Relaxed structures: P4/nmm PbClF(001) on P63/mmc MoSe2(0001)

3 cells of PbClF(001) on 5 of MoSe2(0001), with [110] along [1-100]; the film is strained by −0.8% and −4.6% in the plane and +3.8% along its normal. The learned potential PET-MAD placed the film on the substrate, for up to three pairs of terminations. DFT then relaxed up to 6 Å on each side of the interface, with the rest of the substrate held and the rest of the film rigid, and the same atoms of each slab alone.

The interface (18 Cl, 18 F, 20 Mo, 18 Pb and 40 Se atoms), relaxed in r2SCAN+rVV10:
114
Lattice="0 5.733 0 -8.2749 -2.8665 0 0 0 60.48" pbc="T T F"
Se -6.615 -1.911 6.965
Se -8.27 0.955 6.965
Se -4.96 0.955 6.965
Se -1.65 0.955 6.965
Se -3.305 3.822 6.965
Mo -8.272 -0.956 8.62
Mo -4.962 -0.956 8.62
Mo -6.617 1.91 8.62
Mo -3.307 1.91 8.62
Mo -1.652 4.777 8.62
Se -6.617 -1.912 10.269
Se -8.273 0.954 10.269
Se -4.963 0.954 10.269
Se -1.653 0.954 10.269
Se -3.308 3.821 10.269
Se -4.965 -0.956 13.553
Se -6.62 1.911 13.553
Se -3.31 1.911 13.553
Se 0 1.911 13.553
Se -1.655 4.777 13.553
Mo -6.62 -1.911 15.213
Mo -4.965 0.956 15.213
Mo -1.655 0.956 15.213
Mo -3.31 3.822 15.213
Mo 0 3.822 15.213
Se -4.965 -0.956 16.872
Se -6.62 1.911 16.872
Se -3.31 1.911 16.872
Se 0 1.911 16.872
Se -1.655 4.777 16.872
Se -6.62 -1.911 20.116
Se -4.965 0.956 20.116
Se -1.655 0.956 20.116
Se -3.31 3.822 20.116
Se 0 3.822 20.116
Mo -4.965 -0.956 21.776
Mo -6.62 1.911 21.776
Mo -3.31 1.911 21.776
Mo 0 1.911 21.776
Mo -1.655 4.777 21.776
Se -6.62 -1.911 23.435
Se -4.965 0.956 23.435
Se -1.655 0.956 23.435
Se -3.31 3.822 23.435
Se 0 3.822 23.435
Se -8.264 -0.909 26.694
Se -4.964 -0.909 26.691
Se -6.615 1.955 26.696
Se -3.305 1.961 26.688
Se -1.645 4.827 26.689
Mo -4.958 1.002 28.348
Mo -1.648 1.008 28.344
Mo -3.304 3.876 28.343
Mo -6.613 -1.868 28.355
Mo -8.27 1.001 28.352
Se -8.269 -0.915 30.007
Se -4.957 -0.909 30.005
Se -6.614 1.944 30.008
Se -3.302 1.973 29.997
Se -1.652 4.837 29.999
Cl -6.473 -2.216 33.19
Cl -3.713 0.564 33.207
Cl -0.954 3.455 33.2
Pb -6.474 0.602 34.312
Pb -0.954 0.607 34.313
Pb -3.716 3.474 34.314
F -7.848 -0.822 35.837
F -5.095 -0.828 35.837
F -7.854 2.046 35.842
F -5.094 2.041 35.842
F -2.33 2.03 35.842
F -2.339 4.895 35.839
Pb -3.716 0.605 37.361
Pb -6.474 3.471 37.363
Pb -0.957 3.472 37.362
Cl -6.474 0.605 38.478
Cl -0.958 0.605 38.478
Cl -3.716 3.471 38.478
Cl -3.716 0.605 40.666
Cl -6.474 3.472 40.666
Cl -0.958 3.472 40.666
Pb -6.475 0.607 41.777
Pb -0.958 0.607 41.777
Pb -3.717 3.473 41.777
F -7.852 -0.828 43.306
F -5.095 -0.827 43.308
F -7.854 2.039 43.308
F -5.094 2.039 43.306
F -2.337 2.039 43.308
F -2.336 4.905 43.306
Pb -3.715 0.609 44.837
Pb -6.473 3.475 44.837
Pb -0.956 3.475 44.837
Cl -6.474 0.605 45.948
Cl -0.958 0.605 45.948
Cl -3.716 3.471 45.948
Cl -3.716 0.605 48.137
Cl -6.474 3.472 48.137
Cl -0.958 3.472 48.137
Pb -6.475 0.609 49.266
Pb -0.958 0.609 49.266
Pb -3.716 3.476 49.266
F -7.851 -0.826 50.795
F -5.093 -0.826 50.805
F -7.851 2.04 50.805
F -5.093 2.041 50.795
F -2.335 2.04 50.805
F -2.335 4.907 50.795
Pb -3.719 0.605 52.343
Pb -6.478 3.472 52.343
Pb -0.961 3.472 52.343
Cl -6.474 0.602 53.51
Cl -0.958 0.602 53.51
Cl -3.716 3.468 53.51

The strained slab of P4/nmm PbClF(001) alone (18 Cl, 18 F and 18 Pb atoms), relaxed in r2SCAN+rVV10:
54
Lattice="0 5.733 0 -8.2749 -2.8665 0 0 0 33.6" pbc="T T F"
Cl -3.718 0.608 6.636
Cl -6.476 3.474 6.636
Cl -0.96 3.474 6.635
Pb -6.479 0.608 7.794
Pb -0.961 0.608 7.793
Pb -3.72 3.475 7.794
F -7.857 -0.825 9.319
F -5.099 -0.824 9.32
F -7.857 2.043 9.321
F -5.099 2.042 9.317
F -2.341 2.041 9.32
F -2.34 4.91 9.319
Pb -3.72 0.609 10.848
Pb -6.477 3.476 10.848
Pb -0.962 3.475 10.847
Cl -6.478 0.608 11.969
Cl -0.961 0.608 11.969
Cl -3.719 3.474 11.969
Cl -3.719 0.608 14.158
Cl -6.478 3.475 14.158
Cl -0.961 3.475 14.158
Pb -6.478 0.61 15.268
Pb -0.962 0.61 15.268
Pb -3.72 3.476 15.268
F -7.856 -0.825 16.797
F -5.099 -0.824 16.799
F -7.857 2.042 16.799
F -5.098 2.042 16.797
F -2.34 2.042 16.799
F -2.339 4.908 16.797
Pb -3.718 0.612 18.328
Pb -6.476 3.478 18.328
Pb -0.96 3.478 18.328
Cl -6.478 0.608 19.439
Cl -0.961 0.608 19.439
Cl -3.719 3.474 19.439
Cl -3.719 0.608 21.628
Cl -6.478 3.475 21.628
Cl -0.961 3.475 21.628
Pb -6.478 0.612 22.757
Pb -0.962 0.612 22.757
Pb -3.72 3.478 22.757
F -7.855 -0.823 24.286
F -5.097 -0.823 24.296
F -7.855 2.043 24.296
F -5.096 2.044 24.286
F -2.338 2.043 24.296
F -2.338 4.91 24.286
Pb -3.723 0.608 25.834
Pb -6.481 3.475 25.834
Pb -0.964 3.475 25.834
Cl -6.478 0.605 27.001
Cl -0.961 0.605 27.001
Cl -3.72 3.471 27.001
